Relaxed crystal structures

LiF (P63mc), relaxed in r2SCAN+rVV10:
{"group": "P6_3mc", "cell": {"a": 3.073, "c": 4.756}, "sites": [["Li", "2b", "1/3", "2/3", 0], ["F", "2b", "1/3", "2/3", 0.391]]}

NaLiF2 (R3m), relaxed in r2SCAN+rVV10:
{"group": "R3m", "cell": {"a": 3.114, "c": 16.264}, "sites": [["Na", "3a", 0, 0, 0], ["Li", "3a", 0, 0, 0.1563], ["F", "3a", 0, 0, 0.2631], ["F", "3a", 0, 0, 0.7686]]}

NaLiF2 (P3m1), relaxed in r2SCAN+rVV10:
{"group": "P3m1", "cell": {"a": 3.158, "c": 5.237}, "sites": [["Na", "1a", 0, 0, 0], ["Li", "1b", "1/3", "2/3", 0.4539], ["F", "1b", "1/3", "2/3", 0.7867], ["F", "1c", "2/3", "1/3", 0.2986]]}

NaLiF2 (P-4m2), relaxed in r2SCAN+rVV10:
{"group": "P-4m2", "cell": {"a": 3.264, "c": 4.723}, "sites": [["Li", "1a", 0, 0, 0], ["Na", "1c", 0.5, 0.5, 0.5], ["F", "2g", 0, 0.5, 0.2046]]}

KLi2F3 (P-62m), relaxed in r2SCAN+rVV10:
{"group": "P-62m", "cell": {"a": 5.506, "c": 3.516}, "sites": [["K", "1b", 0, 0, 0.5], ["Li", "2c", "1/3", "2/3", 0], ["F", "3f", 0.3587, 0, 0]]}

LiF (I41md), relaxed in r2SCAN+rVV10:
{"group": "I4_1md", "cell": {"a": 3.088, "c": 10.672}, "sites": [["Li", "4a", 0, 0, 0], ["F", "4a", 0, 0, 0.1663]]}

NaLi2F3 (P-62m), relaxed in r2SCAN+rVV10:
{"group": "P-62m", "cell": {"a": 5.261, "c": 3.096}, "sites": [["Na", "1b", 0, 0, 0.5], ["Li", "2c", "1/3", "2/3", 0], ["F", "3f", 0.3268, 0, 0]]}

LiF2 (C2/m), relaxed in r2SCAN+rVV10:
{"group": "C2/m", "cell": {"a": 5.565, "b": 3.149, "c": 7.474, "beta": 96.3}, "sites": [["Li", "4i", 0.355, 0, 0.1365], ["F", "4i", 0.6866, 0, 0.1367], ["F", "4i", 0.5525, 0, 0.4156]]}

KLi2F3 (I4/mmm), relaxed in r2SCAN+rVV10:
{"group": "I4/mmm", "cell": {"a": 3.742, "c": 9.56}, "sites": [["K", "2a", 0, 0, 0], ["Li", "4e", 0, 0, 0.3069], ["F", "2b", 0, 0, 0.5], ["F", "4d", 0, 0.5, 0.25]]}
